Relaxed crystal structures

Ba3ZnS4 (P21/m), relaxed in r2SCAN:
{"group": "P2_1/m", "cell": {"a": 8.966, "b": 4.336, "c": 12.369, "beta": 108.33}, "sites": [["Ba", "2e", 0.0485, 0.75, 0.32], ["Ba", "2e", 0.2677, 0.25, 0.0647], ["Ba", "2e", 0.5862, 0.75, 0.388], ["Zn", "2e", 0.7154, 0.25, 0.1896], ["S", "2e", 0.8324, 0.25, 0.3885], ["S", "2e", 0.9154, 0.25, 0.1077], ["S", "2e", 0.5688, 0.75, 0.1348], ["S", "2e", 0.321, 0.25, 0.341]]}

Ba4ZnS5 (C2/m), relaxed in r2SCAN:
{"group": "C2/m", "cell": {"a": 30.552, "b": 4.385, "c": 9.009, "beta": 100.99}, "sites": [["Ba", "4i", 0.1215, 0.5, 0.8266], ["Ba", "4i", 0.2248, 0, 0.2188], ["Ba", "4i", 0.1002, 0.5, 0.3098], ["Ba", "2a", 0, 0, 0], ["Ba", "2c", 0, 0, 0.5], ["Zn", "4i", 0.1794, 0, 0.5853], ["S", "4i", 0.1021, 0, 0.5606], ["S", "4i", 0.2083, 0, 0.8423], ["S", "4i", 0.1991, 0.5, 0.4741], ["S", "4i", 0.1125, 0, 0.0783], ["S", "4i", 0.9936, 0.5, 0.244]]}

Ba2ZnS3 (C2/m), relaxed in r2SCAN:
{"group": "C2/m", "cell": {"a": 17.642, "b": 4.256, "c": 9.01, "beta": 101.56}, "sites": [["Ba", "2a", 0, 0, 0], ["Ba", "2c", 0, 0, 0.5], ["Ba", "4i", 0.2125, 0.5, 0.7576], ["Zn", "4i", 0.1213, 0.5, 0.3186], ["S", "4i", 0.9835, 0.5, 0.2525], ["S", "4i", 0.1675, 0.5, 0.0969], ["S", "4i", 0.1646, 0, 0.4578]]}

Ba2ZnS3 (Cmc21), relaxed in r2SCAN:
{"group": "Cmc2_1", "cell": {"a": 4.224, "b": 17.532, "c": 8.781}, "sites": [["Ba", "4a", 0, 0.5364, 0.072], ["Ba", "4a", 0, 0.2089, 0.7409], ["Zn", "4a", 0, 0.1067, 0.3544], ["S", "4a", 0, 0.9745, 0.3073], ["S", "4a", 0, 0.1741, 0.1245], ["S", "4a", 0, 0.6401, 0.4772]]}

Ba3Zn2S5 (P21/m), relaxed in r2SCAN:
{"group": "P2_1/m", "cell": {"a": 10.584, "b": 4.155, "c": 13.01, "beta": 112.9}, "sites": [["Ba", "2e", -0.0062, 0.75, 0.1828], ["Ba", "2e", 0.3784, 0.75, 0.1057], ["Ba", "2e", 0.2284, 0.25, 0.5454], ["Zn", "2e", 0.3226, 0.25, 0.3001], ["Zn", "2e", 0.2957, 0.75, 0.7942], ["S", "2e", 0.1616, 0.25, 0.1126], ["S", "2e", 0.5486, 0.25, 0.2942], ["S", "2e", 0.2928, 0.75, 0.3799], ["S", "2e", 0.0777, 0.75, 0.6563], ["S", "2e", 0.3297, 0.25, 0.9008]]}

BaZnS2 (Pnma), relaxed in PBEsol:
{"group": "Pnma", "cell": {"a": 7.019, "b": 3.994, "c": 13.686}, "sites": [["Ba", "4c", 0.7124, 0.75, 0.3711], ["Zn", "4c", 0.2392, 0.25, 0.3628], ["S", "4c", 0.2642, 0.75, 0.451], ["S", "4c", 0.9761, 0.25, 0.2603]]}

ZnS (F-43m), relaxed in PBEsol:
{"group": "F-43m", "cell": {"a": 5.356}, "sites": [["Zn", "4a", 0, 0, 0], ["S", "4c", 0.25, 0.25, 0.25]]}
